Relaxed crystal structures

Ti2CdN (P-3m1), relaxed in r2SCAN:
{"group": "P-3m1", "cell": {"a": 3.039, "c": 14.281}, "sites": [["Ti", "2d", "1/3", "2/3", 0.0855], ["Ti", "2d", "1/3", "2/3", 0.7571], ["Cd", "2d", "1/3", "2/3", 0.4113], ["N", "2c", 0, 0, 0.1664]]}

MgTi2N (P-3m1), relaxed in r2SCAN:
{"group": "P-3m1", "cell": {"a": 3.039, "c": 14.56}, "sites": [["Ti", "2d", "1/3", "2/3", 0.084], ["Ti", "2d", "1/3", "2/3", 0.7613], ["Mg", "2d", "1/3", "2/3", 0.4094], ["N", "2c", 0, 0, 0.1632]]}

Ti2InN (P-3m1), relaxed in r2SCAN:
{"group": "P-3m1", "cell": {"a": 3.067, "c": 28.53}, "sites": [["Ti", "2d", "1/3", "2/3", 0.0429], ["Ti", "2d", "1/3", "2/3", 0.8787], ["Ti", "2d", "1/3", "2/3", 0.7111], ["Ti", "2d", "1/3", "2/3", 0.368], ["In", "2d", "1/3", "2/3", 0.2051], ["In", "2d", "1/3", "2/3", 0.5487], ["N", "2c", 0, 0, 0.0827], ["N", "2c", 0, 0, 0.328]]}

Ti2InN (R-3m), relaxed in r2SCAN:
{"group": "R-3m", "cell": {"a": 3.074, "c": 85.558}, "sites": [["Ti", "6c", 0, 0, 0.319], ["Ti", "6c", 0, 0, 0.3737], ["Ti", "6c", 0, 0, 0.4295], ["Ti", "6c", 0, 0, 0.2111], ["In", "6c", 0, 0, 0.2651], ["In", "6c", 0, 0, 0.4833], ["N", "6c", 0, 0, 0.0275], ["N", "6c", 0, 0, 0.1092]]}

Ti2HgN (P-3m1), relaxed in r2SCAN:
{"group": "P-3m1", "cell": {"a": 3.073, "c": 14.068}, "sites": [["Ti", "2d", "1/3", "2/3", 0.0873], ["Ti", "2d", "1/3", "2/3", 0.7556], ["Hg", "2d", "1/3", "2/3", 0.4087], ["N", "2c", 0, 0, 0.1678]]}

Ti2CdN (P-3m1), relaxed in PBEsol:
{"group": "P-3m1", "cell": {"a": 3.022, "c": 14.136}, "sites": [["Ti", "2d", "1/3", "2/3", 0.0865], ["Ti", "2d", "1/3", "2/3", 0.7566], ["Cd", "2d", "1/3", "2/3", 0.4115], ["N", "2c", 0, 0, 0.1667]]}

Ti2CdN (C2/m), relaxed in r2SCAN:
{"group": "C2/m", "cell": {"a": 5.216, "b": 3.048, "c": 14.318, "beta": 92.73}, "sites": [["Ti", "4i", 0.2811, 0, 0.0845], ["Ti", "4i", 0.6364, 0, 0.2429], ["Cd", "4i", 0.3222, 0, 0.4113], ["N", "4i", 0.9596, 0, 0.1664]]}

Ti2CdN (R-3m), relaxed in r2SCAN:
{"group": "R-3m", "cell": {"a": 3.036, "c": 42.931}, "sites": [["Ti", "6c", 0, 0, 0.3046], ["Ti", "6c", 0, 0, 0.0809], ["Cd", "6c", 0, 0, 0.1962], ["N", "6c", 0, 0, 0.3892]]}
